Relaxed structures from a DFT study of rutile TiO2 with 2 Y for Ti and 1 O vacancy in 8 formula units; lowest arrangement found, (110) film at -2% biaxial strain

They can include metastable forms, forms that only their symmetry keeps from distorting, and reference structures, such as a clean host or a free molecule. Many lattices were held, and may come from another functional. Learned potentials proposed many of the starting structures, and made any amorphous part.

A crystal, started in the rutile structure (15 O, 6 Ti and 2 Y atoms), loosely relaxed in PBEsol while clamped as a (110) film:
23
Lattice="5.1354 5.1702 -0.0109 4.3981 -4.3979 0 -4.7668 -0.3861 -6.1224" pbc="T T T"
O 2.976 -1.354 -6.104
Y 4.456 0.279 -6.082
O -3.133 1.162 -6.073
O 1.756 1.467 -6.064
O -1.76 -1.722 -6.004
Y -0.156 -0.2 -6.047
Ti 2.039 -2.405 -4.732
Ti 2.664 2.716 -4.431
O 1.134 3.82 -4.383
O 1.029 -0.873 -4.302
O -0.775 1.061 -4.344
O 3.987 1.357 -4.284
O 1.348 -3.161 -2.99
Ti 0.413 0.384 -2.992
Ti 5.197 0.706 -3.009
O 1.724 1.583 -3.008
O 3.403 3.586 -2.99
O 3.624 -3.246 -1.701
O 5.536 -0.614 -1.696
O 4.007 1.336 -1.669
O 0.953 -0.857 -1.623
Ti 2.661 2.657 -1.555
Ti 2.032 -2.358 -1.256

A crystal, started in the rutile structure (Ti6Y2O15), loosely relaxed in PBEsol while clamped as a (110) film:
{"group": "Imm2", "cell": {"a": 6.22, "b": 12.256, "c": 7.283}, "sites": [["O", "2a", 0, 0, 0.3169], ["O", "2a", 0, 0, 0.6758], ["O", "2b", 0, 0.5, 0.3184], ["O", "4d", 0, 0.2461, 0.6562], ["O", "4d", 0, 0.2499, 0.3047], ["O", "8e", 0.1982, 0.392, 0.9926], ["O", "8e", 0.2127, 0.1084, 0.0182], ["Ti", "2a", 0, 0, 0.0735], ["Ti", "2b", 0, 0.5, 0.0672], ["Ti", "4d", 0, 0.1172, 0.5159], ["Ti", "4d", 0, 0.3582, 0.4621], ["Y", "4d", 0, 0.2485, 0.9596]]}

A crystal, started in the rutile structure (Ti6Y2O15), relaxed in PBEsol while clamped as a (110) film:
{"group": "Cm", "cell": {"a": 9.567, "b": 12.256, "c": 6.22, "beta": 130.34}, "sites": [["O", "2a", 0.0776, 0, 0.3065], ["O", "2a", 0.4308, 0.5, 0.6919], ["O", "2a", 0.4343, 0, 0.7014], ["O", "4b", 0.0956, 0.2461, 0.3376], ["O", "4b", 0.2221, 0.3923, 0.7566], ["O", "4b", 0.2349, 0.1064, 0.7868], ["O", "4b", 0.2439, 0.3905, 0.2029], ["O", "4b", 0.2769, 0.1099, 0.2241], ["O", "4b", 0.4444, 0.2492, 0.7174], ["Ti", "2a", 0.1777, 0.5, 0.93], ["Ti", "2a", 0.1819, 0, 0.9443], ["Ti", "4b", 0.2364, 0.1174, 0.4841], ["Ti", "4b", 0.2889, 0.3581, 0.5393], ["Y", "4b", 0.2932, 0.2511, 0.0308]]}

A crystal, started in the rutile structure (Ti6Y2O15), relaxed in r2SCAN+rVV10 while clamped as a (110) film:
{"group": "Cm", "cell": {"a": 9.521, "b": 12.319, "c": 6.218, "beta": 130.66}, "sites": [["O", "2a", 0.0722, 0, 0.309], ["O", "2a", 0.4339, 0.5, 0.6915], ["O", "2a", 0.4351, 0, 0.696], ["O", "4b", 0.0942, 0.2451, 0.3388], ["O", "4b", 0.2247, 0.3922, 0.7596], ["O", "4b", 0.2389, 0.3914, 0.2009], ["O", "4b", 0.2466, 0.1069, 0.7977], ["O", "4b", 0.2731, 0.1087, 0.2217], ["O", "4b", 0.4466, 0.2505, 0.7103], ["Ti", "2a", 0.1801, 0.5, 0.9313], ["Ti", "2a", 0.1867, 0, 0.9437], ["Ti", "4b", 0.2346, 0.1168, 0.4829], ["Ti", "4b", 0.2881, 0.3586, 0.5387], ["Y", "4b", 0.2867, 0.2513, 0.0304]]}

A crystal, started in the rutile structure (15 O, 6 Ti and 2 Y atoms), relaxed in r2SCAN+rVV10 while clamped as a (110) film:
23
Lattice="5.1154 5.0936 -0.0083 4.3969 -4.3966 0 -4.7561 -0.3485 -6.1552" pbc="T T T"
O -3.197 1.17 -6.155
O -1.735 -1.758 -6.095
Y -0.243 -0.106 -6.147
Ti 1.97 -2.38 -4.821
O 1.005 -0.819 -4.457
O 3.797 1.103 -4.475
Ti 2.677 2.61 -4.521
O -0.882 1.052 -4.37
O 1.254 3.858 -4.365
O 1.226 -3.109 -3.077
Ti 0.352 0.358 -3.08
Ti 5.051 0.692 -3.092
O 1.568 1.644 -3.093
O 3.52 3.402 -3.077
O 1.134 -0.826 -1.796
O 3.744 1.111 -1.803
O 3.536 -3.461 -1.699
O 5.626 -0.501 -1.723
Ti 2.611 2.625 -1.644
Ti 2.032 -2.403 -1.342
O 3.376 3.294 -0.066
O 6.2 2.024 -0.025
Y 5.024 4.779 -0.03

A crystal, started in the rutile structure (Ti6Y2O15), relaxed in LDA while clamped as a (110) film:
{"group": "Cm", "cell": {"a": 9.419, "b": 12.173, "c": 6.177, "beta": 130.56}, "sites": [["O", "2a", 0.0754, 0, 0.2954], ["O", "2a", 0.4279, 0.5, 0.6928], ["O", "2a", 0.4347, 0, 0.7076], ["O", "4b", 0.0956, 0.2466, 0.3347], ["O", "4b", 0.2187, 0.3928, 0.7513], ["O", "4b", 0.2255, 0.1052, 0.7773], ["O", "4b", 0.2498, 0.39, 0.2073], ["O", "4b", 0.2846, 0.1106, 0.2315], ["O", "4b", 0.4456, 0.2473, 0.7279], ["Ti", "2a", 0.1822, 0, 0.9507], ["Ti", "2a", 0.1823, 0.5, 0.9351], ["Ti", "4b", 0.2376, 0.1174, 0.4849], ["Ti", "4b", 0.2895, 0.3578, 0.5394], ["Y", "4b", 0.2896, 0.2507, 0.0216]]}

A crystal, started in the rutile structure (15 O, 6 Ti and 2 Y atoms), relaxed in LDA while clamped as a (110) film:
23
Lattice="5.0795 5.0199 -0.0267 4.3682 -4.368 0 -4.7239 -0.3259 -6.0732" pbc="T T T"
Y -0.216 -0.093 -6.082
O 1.373 1.756 -6.088
O -1.68 -1.744 -6.027
Ti 1.933 -2.38 -4.772
O 3.735 1.024 -4.465
Ti 2.678 2.574 -4.472
O 1.009 -0.806 -4.407
O -0.92 0.988 -4.311
O 1.343 3.908 -4.309
Ti 4.995 0.722 -3.075
O 1.513 1.667 -3.081
O 1.215 -3.026 -3.028
Ti 0.332 0.344 -3.039
O 3.549 3.28 -3.032
O 1.173 -0.799 -1.783
O 3.659 1.017 -1.798
O 3.487 -3.506 -1.657
O 5.67 -0.431 -1.722
Ti 2.556 2.552 -1.618
Ti 2.036 -2.379 -1.313
O 5.86 -2.844 -0.053
O 3.36 3.192 -0.053
Y 5.014 4.626 -0.045
